Relaxed structures from a DFT study of an O vacancy near the interface of amorphous Al2O3 on ZnO(11-20)

They can include metastable forms and reference structures, such as a clean host or a free molecule. Learned potentials proposed many of the starting structures, and made any amorphous part.

A reaction's end (Al50H2O138Zn64), relaxed in r2SCAN:
254
Lattice="11.2082 0 0 0 10.4233 0 0 0 24.4161" pbc="T T T"
Zn 7.516 2.734 0.262
O 3.923 7.185 0.512
O 9.679 1.766 0.592
O 7.537 4.687 0.61
Zn 3.807 5.187 0.63
O 7.55 10.093 0.574
Zn 9.545 10.236 0.613
O 3.779 2.103 0.848
Zn 1.865 2.65 0.816
O 1.85 4.64 0.76
O 9.452 7.32 0.85
Zn 1.976 7.935 0.79
Zn 7.618 7.992 0.839
O 1.977 9.843 0.768
Zn 3.721 0.097 0.954
Zn 9.289 5.296 0.99
O 6.737 2.129 2.152
Zn 6.642 5.23 2.221
Zn 6.727 0.169 2.298
Zn 10.349 2.539 2.271
O 4.735 4.67 2.27
O 6.675 7.226 2.349
Zn 4.82 7.828 2.264
O 4.881 9.82 2.321
O 10.382 9.793 2.341
Zn 1.034 10.414 2.349
O 1.038 1.979 2.393
Zn 4.886 2.707 2.403
O 10.401 4.538 2.374
O 1.115 7.201 2.432
Zn 1.029 5.249 2.489
Zn 10.471 7.841 2.455
Zn 7.617 2.643 3.849
O 3.916 1.975 3.938
O 9.473 1.974 3.93
O 7.579 4.615 3.888
O 3.905 7.213 3.894
O 7.615 9.804 3.867
Zn 2.035 2.576 3.993
O 2.03 4.555 4
Zn 3.881 5.237 3.954
Zn 9.456 5.178 4.017
O 9.479 7.158 4.003
Zn 2.043 7.843 4.036
Zn 7.614 7.817 3.973
O 2.035 9.814 3.966
Zn 3.91 10.415 3.957
Zn 9.481 10.419 3.971
O 6.722 1.966 5.496
Zn 10.44 2.559 5.546
O 4.829 4.566 5.545
Zn 6.7 5.189 5.547
Zn 4.837 7.792 5.54
O 4.855 9.768 5.546
Zn 6.719 10.408 5.517
O 1.104 1.945 5.607
Zn 4.851 2.588 5.565
O 10.436 4.538 5.594
Zn 1.096 5.169 5.627
O 1.095 7.148 5.619
O 6.701 7.168 5.595
Zn 10.433 7.777 5.609
O 10.44 9.756 5.566
Zn 1.097 10.391 5.594
Zn 7.67 2.556 7.117
O 7.669 9.742 7.115
O 3.929 1.931 7.182
O 9.535 1.915 7.191
Zn 2.057 2.549 7.218
O 2.05 4.527 7.231
O 7.645 4.535 7.164
Zn 9.519 5.138 7.226
Zn 3.916 5.162 7.179
O 3.909 7.141 7.167
O 9.5 7.118 7.229
Zn 2.035 7.758 7.229
Zn 7.639 7.768 7.211
O 2.05 9.736 7.201
Zn 3.913 10.376 7.152
Zn 9.537 10.358 7.208
Zn 4.886 7.766 8.737
Zn 6.747 10.37 8.713
O 6.775 1.925 8.787
Zn 10.497 2.521 8.778
Zn 4.905 2.55 8.761
O 4.876 4.525 8.8
Zn 6.739 5.17 8.778
Zn 10.434 7.723 8.81
O 4.88 9.74 8.763
O 10.478 9.7 8.845
Zn 1.127 10.358 8.81
O 1.161 1.914 8.885
O 10.46 4.5 8.86
Zn 1.127 5.116 8.851
O 1.095 7.102 8.879
O 6.749 7.146 8.901
Zn 7.743 2.607 10.325
O 7.75 9.693 10.286
Zn 3.92 10.393 10.322
O 4.014 1.942 10.429
O 7.652 4.581 10.436
Zn 3.945 5.095 10.4
O 3.938 7.082 10.361
Zn 2.112 7.747 10.389
O 2.068 9.707 10.434
O 9.597 1.894 10.458
Zn 2.135 2.526 10.469
O 2.064 4.515 10.497
Zn 9.565 5.04 10.5
O 9.541 7.047 10.547
Zn 7.686 7.747 10.505
Zn 9.597 10.341 10.469
Zn 10.739 7.838 11.766
Zn 6.875 10.406 11.835
Zn 4.776 7.734 11.934
O 4.992 9.773 11.911
O 6.825 1.952 12.037
Zn 10.691 2.326 12.001
Zn 4.89 2.522 12.076
O 4.924 4.539 12.119
Zn 6.817 5.191 12.117
O 1.38 1.804 12.215
O 10.542 4.344 12.152
Zn 1.195 5.07 12.17
O 10.538 9.692 12.2
Zn 1.274 10.276 12.153
O 1.258 7.132 12.296
O 6.599 7.195 12.453
H 8.997 6.323 12.903
O 7.986 9.441 13.169
O 8.085 4.217 13.257
O 2.731 9.407 13.256
Al 7.785 2.49 13.441
O 2.452 4.185 13.448
O 3.824 1.581 13.491
O 9.326 1.567 13.453
H 9.205 6.73 13.504
O 3.773 6.791 13.455
Al 4.239 10.288 13.476
Al 4.01 5.029 13.593
Al 2.317 7.765 13.622
Al 2.217 2.393 13.827
Al 9.811 4.536 13.799
Al 6.86 8.289 13.859
Al 9.585 9.883 13.86
O 0.537 2.863 14.404
O 0.06 5.515 14.426
O 5.704 9.685 14.416
O 11.076 0.177 14.643
O 9.864 8.176 14.687
O 6.743 1.98 14.793
Al 10.398 1.858 14.918
O 4.887 4.242 14.894
O 1.358 8.104 15.126
O 9.484 3.558 15.236
Al 11.144 7.067 15.223
Al 6.83 0.292 15.398
Al 1.243 4.318 15.368
O 7.336 7.436 15.363
O 8.563 10.321 15.532
O 2.41 0.364 15.763
O 2.499 2.967 15.792
O 2.652 5.532 15.78
Al 0.988 9.836 15.768
Al 6.144 3.23 15.959
Al 8.885 7.789 16.207
Al 3.749 4.154 16.294
O 6.866 4.866 16.263
O 4.87 7.728 16.33
Al 6.176 6.491 16.498
O 10.183 1.697 16.687
O 10.234 6.676 16.669
Al 3.147 1.503 16.904
O 4.643 2.689 16.95
Al 9.973 3.44 16.938
O 0.326 4.333 16.944
O 6.272 0.111 17.035
Al 3.358 6.75 17.013
Al 9.423 0.094 17.145
O 11.07 9.639 17.229
O 7.289 2.738 17.337
O 4.557 5.411 17.457
O 8.648 8.776 17.642
Al 4.97 9.12 17.657
O 1.655 6.848 17.773
O 3.9 0.069 17.895
Al 7.423 4.582 17.93
Al 0.102 5.92 18.045
O 7.141 6.579 18.023
Al 6.987 1.269 18.24
O 9.183 4.441 18.201
O 3.847 7.874 18.446
O 2.119 1.618 18.453
O 8.626 0.708 18.643
O 2.767 4.181 18.829
Al 7.553 8.089 18.872
Al 11.089 8.999 18.91
Al 4.49 4.519 19.048
Al 1.298 3.083 19.105
O 6.116 9.13 19.127
Al 2.795 0.169 19.248
O 6.242 4.166 19.227
O 10.612 7.297 19.178
Al 2.332 7.671 19.195
O 10.822 2.417 19.338
O 1.609 9.261 19.341
O 0.374 4.768 19.462
Al 9.94 3.968 19.814
O 6.246 1.494 19.915
Al 9.657 1.269 20.098
O 10.364 9.961 20.199
O 8.61 2.776 20.314
Al 6.942 3.147 20.548
O 2.153 6.657 20.522
O 8.102 7.749 20.495
Al 5.699 10.274 20.457
Al 2.284 4.829 20.693
Al 9.73 6.972 20.73
O 3.897 10.32 20.677
O 4.157 4.759 20.781
O 1.76 3.052 20.864
O 9.438 5.233 20.961
O 6.841 4.406 21.814
O 11.018 7.67 21.785
O 6.629 9.675 21.83
O 1.368 0.191 22.02
O 10.138 1.2 21.963
Al 10.868 9.945 21.972
Al 5.25 5.106 22.115
O 5.432 6.867 22.141
Al 7.076 7.811 22.125
Al 1.631 1.997 22.218
Al 1.578 7.109 22.184
O 1.789 5.279 22.381
Al 3.115 10.133 22.371
O 2.908 8.293 22.544
Al 8.616 4.957 22.585
O 3.281 1.6 22.728
O 8.494 6.84 22.754
O 8.748 3.283 23.09
Al 10.102 2.284 23.377
Al 4.561 7.946 23.418
O 0.653 2.813 23.491
O 4.587 4.193 23.498
O 10.156 9.256 23.456
O 6.108 1.601 23.598
O 10.262 5.328 23.622
Al 10.215 7.398 23.585
O 4.505 9.83 23.574
Al 6.345 10.193 23.603
Al 4.54 2.418 23.676
Al 0.806 5.071 23.792
O 6.38 8.269 23.805
O 0.849 6.996 23.933

A reaction's end (Al50H2O138Zn64), relaxed in r2SCAN:
254
Lattice="11.2082 0 0 0 10.4233 0 0 0 24.4161" pbc="T T T"
Zn 7.507 2.727 0.261
O 3.936 7.179 0.52
O 9.687 1.753 0.597
Zn 3.817 5.178 0.623
O 7.551 10.072 0.588
Zn 9.548 10.221 0.596
O 7.53 4.639 0.71
Zn 1.858 2.634 0.807
O 1.854 4.63 0.773
O 9.454 7.302 0.841
Zn 1.979 7.929 0.78
Zn 7.618 7.957 0.821
O 1.986 9.832 0.82
Zn 3.732 0.091 0.935
O 3.778 2.101 0.854
Zn 9.291 5.27 0.956
O 6.718 2.115 2.198
Zn 6.722 0.158 2.298
Zn 10.335 2.548 2.27
O 4.714 4.677 2.299
Zn 6.625 5.237 2.272
Zn 4.812 7.835 2.261
O 4.868 9.827 2.342
Zn 1.02 0.001 2.365
O 1.03 1.991 2.407
Zn 4.873 2.711 2.407
O 10.39 4.548 2.393
O 1.11 7.207 2.443
O 6.67 7.236 2.365
Zn 10.463 7.84 2.437
O 10.369 9.797 2.353
Zn 1.022 5.255 2.483
O 9.466 1.999 3.948
Zn 7.604 2.66 3.868
O 7.565 4.633 3.943
O 3.894 7.239 3.908
O 7.601 9.826 3.897
Zn 3.891 0.017 3.959
Zn 9.468 0.019 3.972
O 3.897 2.003 3.961
Zn 2.015 2.604 4.002
O 2.005 4.585 4.028
Zn 9.444 5.2 4.024
Zn 3.856 5.261 3.969
O 9.47 7.182 4.004
Zn 7.605 7.839 3.984
Zn 2.028 7.868 4.038
O 2.017 9.84 3.997
Zn 6.699 0.02 5.536
O 6.706 2.003 5.528
Zn 1.071 0.009 5.612
O 1.085 1.988 5.626
Zn 4.835 2.628 5.581
Zn 10.419 2.602 5.569
O 4.802 4.607 5.573
O 10.406 4.581 5.626
Zn 1.066 5.212 5.65
Zn 6.677 5.231 5.582
O 1.079 7.192 5.629
O 6.685 7.21 5.614
Zn 4.822 7.833 5.551
Zn 10.413 7.816 5.61
O 4.832 9.81 5.561
O 10.414 9.799 5.584
O 7.638 9.787 7.136
Zn 3.888 0.003 7.167
O 3.911 1.983 7.196
O 9.515 1.966 7.21
Zn 2.035 2.601 7.243
Zn 7.649 2.605 7.152
O 7.614 4.583 7.194
Zn 3.879 5.209 7.208
O 3.887 7.189 7.167
O 9.476 7.167 7.212
Zn 7.616 7.809 7.248
O 2.028 9.786 7.21
Zn 9.504 10.408 7.232
O 2.012 4.578 7.258
Zn 9.493 5.187 7.277
Zn 2.014 7.805 7.251
O 6.754 1.972 8.806
Zn 4.882 2.596 8.798
Zn 10.467 2.554 8.835
O 4.827 4.573 8.819
Zn 6.699 5.212 8.82
Zn 4.828 7.815 8.772
Zn 10.419 7.787 8.817
O 4.846 9.791 8.768
O 10.455 9.766 8.837
Zn 1.1 10.408 8.834
Zn 6.72 10.412 8.753
O 1.144 1.964 8.887
O 10.414 4.532 8.895
Zn 1.075 5.154 8.901
O 1.075 7.139 8.856
O 6.691 7.192 8.905
Zn 3.861 0 10.348
O 3.85 7.118 10.343
O 7.729 9.721 10.282
O 3.976 1.977 10.427
Zn 7.757 2.632 10.366
O 7.636 4.603 10.42
Zn 3.864 5.128 10.435
O 9.501 7.109 10.394
O 2.028 9.726 10.416
O 9.591 1.875 10.469
Zn 2.087 2.566 10.525
O 1.988 4.552 10.535
Zn 1.978 7.755 10.471
Zn 7.665 7.769 10.537
Zn 9.602 10.301 10.547
Zn 9.547 5.122 10.598
Zn 4.711 7.75 11.924
O 4.971 9.778 11.869
Zn 6.86 10.417 11.859
O 6.815 1.953 12.023
Zn 10.648 2.403 12.076
Zn 4.89 2.541 12.09
O 4.909 4.56 12.075
Zn 6.803 5.226 12.129
Zn 10.364 7.59 12.137
O 1.337 1.761 12.182
O 10.453 4.356 12.202
O 1.189 7.16 12.246
O 10.498 9.571 12.191
Zn 1.174 10.222 12.174
Zn 1.088 5.082 12.308
O 6.567 7.234 12.361
H 9.428 6.513 12.883
O 7.981 9.431 13.141
O 7.969 4.22 13.243
O 2.718 9.375 13.185
O 9.316 1.545 13.401
O 3.817 1.558 13.443
Al 7.798 2.5 13.445
O 2.487 4.122 13.372
O 3.734 6.773 13.404
Al 4.211 10.267 13.454
Al 3.994 5.016 13.574
Al 2.266 7.742 13.583
Al 2.215 2.357 13.802
Al 6.863 8.274 13.82
Al 9.588 4.874 13.891
Al 9.573 9.873 13.886
O 0.588 2.811 14.404
O 0.229 5.506 14.396
O 5.687 9.678 14.361
O 11.096 0.19 14.593
O 6.716 1.963 14.757
O 9.887 8.251 14.763
Al 10.392 1.877 14.872
O 4.897 4.223 14.852
H 8.998 5.994 14.966
O 9.509 3.537 15.149
O 1.359 8.103 15.092
Al 11.136 7.048 15.176
Al 6.823 0.275 15.356
Al 1.248 4.288 15.362
O 7.226 7.492 15.354
O 8.559 10.402 15.473
O 2.44 0.343 15.714
Al 0.992 9.829 15.727
O 2.53 2.952 15.784
O 2.689 5.51 15.76
Al 6.153 3.209 15.931
Al 8.882 7.535 16.124
O 6.842 4.847 16.245
Al 3.773 4.141 16.265
O 4.83 7.715 16.316
Al 6.154 6.481 16.471
O 10.179 1.69 16.653
O 10.403 6.704 16.724
Al 3.16 1.49 16.866
O 4.662 2.68 16.937
Al 9.971 3.438 16.862
O 6.276 0.082 16.997
O 0.354 4.285 16.95
Al 3.378 6.733 17.005
Al 9.439 0.036 17.07
O 11.123 9.672 17.226
O 7.3 2.714 17.312
O 4.573 5.397 17.45
O 8.678 8.698 17.514
Al 4.993 9.102 17.635
O 1.736 6.824 17.8
O 3.918 0.05 17.868
Al 7.431 4.562 17.892
Al 0.182 5.912 18.028
O 7.178 6.559 17.974
Al 7.017 1.23 18.194
O 9.188 4.408 18.164
O 2.145 1.607 18.432
O 3.916 7.86 18.483
O 8.648 0.643 18.606
O 2.779 4.171 18.838
Al 7.614 8.082 18.803
Al 11.135 9.001 18.881
Al 4.505 4.5 19.029
Al 1.309 3.067 19.073
O 6.171 9.123 19.097
Al 2.824 0.16 19.219
O 6.259 4.157 19.206
O 10.678 7.302 19.184
Al 2.394 7.664 19.21
O 10.846 2.393 19.339
O 1.651 9.248 19.35
O 0.395 4.756 19.456
Al 9.957 3.946 19.765
O 6.276 1.471 19.883
Al 9.673 1.242 20.052
O 10.399 9.946 20.196
O 8.63 2.75 20.298
Al 5.731 10.254 20.421
Al 6.958 3.123 20.5
O 2.182 6.641 20.532
O 8.133 7.733 20.46
Al 2.296 4.806 20.672
Al 9.769 6.958 20.68
O 3.926 10.313 20.665
O 4.177 4.726 20.774
O 1.769 3.03 20.853
O 9.454 5.218 20.922
O 6.858 4.372 21.793
O 11.022 7.619 21.8
O 6.637 9.659 21.821
O 1.382 0.176 22.039
O 10.142 1.19 21.968
Al 10.878 9.947 21.965
Al 5.269 5.082 22.097
O 5.445 6.845 22.138
Al 7.091 7.792 22.089
Al 1.642 1.985 22.208
Al 1.593 7.086 22.177
Al 3.137 10.122 22.345
O 1.812 5.255 22.382
Al 8.627 4.94 22.516
O 2.92 8.281 22.551
O 3.293 1.591 22.731
O 8.477 6.803 22.755
O 8.758 3.296 23.121
Al 10.107 2.276 23.374
Al 4.573 7.928 23.408
O 10.166 9.236 23.45
O 0.665 2.797 23.5
O 4.615 4.186 23.508
O 6.117 1.585 23.631
O 10.278 5.32 23.613
Al 10.222 7.37 23.562
O 4.513 9.818 23.578
Al 6.356 10.173 23.596
Al 4.548 2.409 23.677
Al 0.823 5.058 23.786
O 6.39 8.255 23.793
O 0.868 6.977 23.94

A reaction's end (Al50H2O138Zn64), relaxed in r2SCAN:
254
Lattice="11.2082 0 0 0 10.4233 0 0 0 24.4161" pbc="T T T"
Zn 7.527 2.708 0.274
O 3.941 7.174 0.535
O 9.646 1.741 0.613
Zn 3.826 5.174 0.644
O 7.556 10.066 0.603
Zn 9.546 10.209 0.602
O 7.54 4.621 0.72
Zn 1.857 2.631 0.806
O 1.865 4.639 0.784
Zn 1.998 7.938 0.79
Zn 7.632 7.95 0.837
O 1.993 9.839 0.803
O 3.777 2.093 0.865
Zn 9.297 5.26 0.947
O 9.464 7.293 0.855
Zn 3.741 0.088 0.951
O 6.717 2.099 2.197
Zn 6.726 0.146 2.309
Zn 10.339 2.54 2.261
O 4.726 4.666 2.311
Zn 6.634 5.223 2.272
Zn 4.825 7.822 2.272
O 4.876 9.81 2.349
O 10.385 9.783 2.345
O 1.029 1.983 2.404
Zn 4.88 2.702 2.409
O 10.404 4.536 2.379
O 1.129 7.196 2.441
O 6.679 7.219 2.369
Zn 10.485 7.829 2.436
Zn 1.029 10.421 2.353
Zn 1.029 5.245 2.494
O 9.465 1.977 3.929
Zn 7.609 2.64 3.858
O 7.581 4.611 3.933
O 3.914 7.222 3.921
O 7.612 9.804 3.898
Zn 3.905 0 3.966
Zn 9.476 0.002 3.956
O 3.904 1.983 3.956
Zn 2.029 2.589 3.982
O 2.026 4.567 4.019
Zn 3.873 5.248 3.979
Zn 9.454 5.183 4.004
O 9.486 7.161 3.992
Zn 7.624 7.821 3.977
Zn 2.052 7.855 4.032
O 2.032 9.822 3.975
O 6.708 1.971 5.508
Zn 10.427 2.579 5.534
Zn 6.711 10.414 5.538
O 1.087 1.96 5.589
Zn 4.846 2.605 5.569
O 4.82 4.583 5.576
O 10.431 4.555 5.593
Zn 1.083 5.194 5.63
Zn 6.691 5.207 5.565
O 1.106 7.17 5.62
O 6.705 7.182 5.599
Zn 4.846 7.81 5.564
Zn 10.441 7.793 5.585
O 4.846 9.784 5.563
O 10.431 9.771 5.557
Zn 1.084 10.408 5.586
Zn 7.651 2.564 7.128
O 7.647 9.75 7.14
O 9.512 1.924 7.157
O 3.915 1.954 7.177
Zn 2.047 2.576 7.183
O 2.041 4.55 7.223
O 7.639 4.541 7.162
Zn 3.903 5.188 7.211
Zn 9.511 5.159 7.231
O 9.513 7.133 7.184
O 3.924 7.163 7.188
Zn 2.058 7.785 7.23
Zn 7.651 7.774 7.22
O 2.045 9.76 7.176
Zn 3.907 10.398 7.172
Zn 9.51 10.371 7.195
O 1.135 1.925 8.809
O 6.737 1.91 8.759
Zn 10.461 2.508 8.765
Zn 4.886 2.571 8.77
O 4.84 4.548 8.829
O 10.46 4.48 8.829
Zn 6.711 5.168 8.771
Zn 10.49 7.749 8.775
Zn 4.854 7.78 8.813
O 10.462 9.725 8.797
O 4.853 9.755 8.77
Zn 1.109 10.367 8.793
Zn 6.727 10.351 8.769
Zn 1.107 5.142 8.851
O 1.148 7.118 8.852
O 6.719 7.14 8.854
Zn 7.696 2.524 10.343
O 7.653 4.495 10.348
O 9.555 7.037 10.32
O 7.676 9.669 10.341
O 9.536 1.802 10.37
O 3.994 1.953 10.403
Zn 2.129 2.566 10.364
O 3.96 7.135 10.447
O 2.057 9.7 10.361
Zn 3.898 10.384 10.368
O 2.053 4.544 10.472
Zn 9.539 5.069 10.475
Zn 3.935 5.158 10.468
Zn 2.071 7.73 10.466
Zn 7.71 7.695 10.461
Zn 9.557 10.219 10.482
Zn 10.576 2.325 11.908
O 4.908 9.752 11.936
O 1.248 1.769 11.989
O 6.807 1.877 12.042
Zn 6.821 5.108 12.037
Zn 6.78 10.278 11.993
Zn 4.903 2.542 12.072
O 10.536 4.3 12.074
O 4.91 4.554 12.134
Zn 10.26 7.45 12.149
Zn 4.904 7.751 12.081
O 10.497 9.574 12.119
Zn 1.163 10.177 12.066
Zn 1.151 5.135 12.173
O 1.183 7.159 12.23
O 6.781 7.098 12.27
O 8.068 4.128 13.137
O 2.62 9.441 13.202
O 7.992 9.439 13.237
O 3.688 1.621 13.328
O 2.459 4.168 13.339
O 9.359 1.473 13.406
Al 2.119 2.409 13.445
Al 7.816 2.42 13.432
O 3.749 6.807 13.401
Al 7.974 7.69 13.529
Al 4.12 10.337 13.518
Al 2.275 7.774 13.553
Al 9.738 4.694 13.68
Al 3.973 5.048 13.667
Al 9.65 9.956 13.759
O 0.133 5.496 14.338
O 0.681 2.791 14.386
O 5.457 9.986 14.518
O 11.127 0.186 14.592
O 9.889 8.233 14.573
O 6.889 1.924 14.836
Al 10.479 1.873 14.855
O 4.901 4.125 14.853
H 8.898 5.873 14.887
O 9.56 3.505 15.048
H 8.501 5.282 15.141
Al 11.133 7.053 15.123
O 1.347 8.097 15.076
O 7.532 7.492 15.307
Al 6.821 0.163 15.366
Al 1.3 4.281 15.36
O 2.792 5.526 15.611
O 8.611 10.156 15.626
Al 1.026 9.83 15.731
O 2.444 0.342 15.812
Al 6.166 3.169 15.922
O 2.419 3.052 16.14
O 6.861 4.88 16.206
Al 8.999 8.129 16.193
Al 3.802 4.103 16.303
O 4.982 7.676 16.333
Al 6.389 6.599 16.378
O 10.178 1.756 16.626
O 10.281 6.853 16.625
Al 9.928 3.508 16.803
O 0.226 4.453 16.8
Al 3.145 1.51 16.943
O 4.701 2.608 16.906
Al 3.451 6.708 16.964
O 6.358 0.045 17.067
Al 9.465 0.195 17.18
O 11.078 9.688 17.199
O 7.289 2.767 17.336
O 4.486 5.309 17.507
Al 5.014 9.114 17.638
O 1.724 6.76 17.699
O 8.736 8.801 17.799
O 3.959 0.068 17.929
Al 7.38 4.604 17.911
Al 0.117 5.936 17.95
O 7.156 6.567 18.012
O 9.15 4.43 18.135
Al 6.989 1.277 18.217
O 3.849 7.872 18.393
O 2.148 1.58 18.551
O 8.646 0.782 18.653
Al 7.572 8.057 18.899
Al 11.075 9.008 18.872
O 2.768 4.142 18.998
Al 4.486 4.5 19.098
Al 2.328 7.607 19.13
Al 2.822 0.101 19.248
Al 1.311 3.049 19.18
O 6.244 4.165 19.243
O 10.689 7.288 19.151
O 6.125 9.073 19.16
O 0.34 4.739 19.342
O 1.612 9.206 19.309
O 10.843 2.381 19.375
Al 9.947 3.956 19.735
O 6.266 1.478 19.918
Al 9.664 1.272 20.123
O 10.373 9.952 20.202
O 8.632 2.792 20.339
Al 5.719 10.248 20.449
Al 6.956 3.134 20.532
O 2.171 6.627 20.506
O 8.143 7.705 20.521
Al 9.799 6.952 20.665
O 3.919 10.279 20.697
Al 2.357 4.8 20.751
O 4.211 4.73 20.852
O 9.482 5.227 20.925
O 1.691 3.078 20.963
O 6.885 4.383 21.825
O 11.032 7.643 21.785
O 6.646 9.655 21.843
O 1.38 0.151 22.042
O 10.132 1.173 21.994
Al 10.871 9.922 21.967
Al 7.106 7.785 22.133
Al 5.306 5.085 22.161
O 5.462 6.844 22.171
Al 1.607 7.112 22.159
Al 1.631 1.953 22.253
O 1.861 5.301 22.43
Al 3.14 10.111 22.367
Al 8.653 4.938 22.518
O 2.937 8.273 22.559
O 3.298 1.579 22.74
O 8.481 6.786 22.806
O 8.789 3.305 23.139
Al 10.114 2.26 23.401
Al 4.583 7.927 23.428
O 4.639 4.174 23.548
O 10.147 9.227 23.452
O 6.124 1.579 23.638
O 0.669 2.716 23.559
O 10.31 5.328 23.617
Al 10.214 7.372 23.571
O 4.519 9.813 23.598
Al 6.362 10.169 23.612
Al 4.553 2.397 23.692
Al 0.85 5.141 23.823
O 6.396 8.255 23.822
O 0.865 7.023 23.941
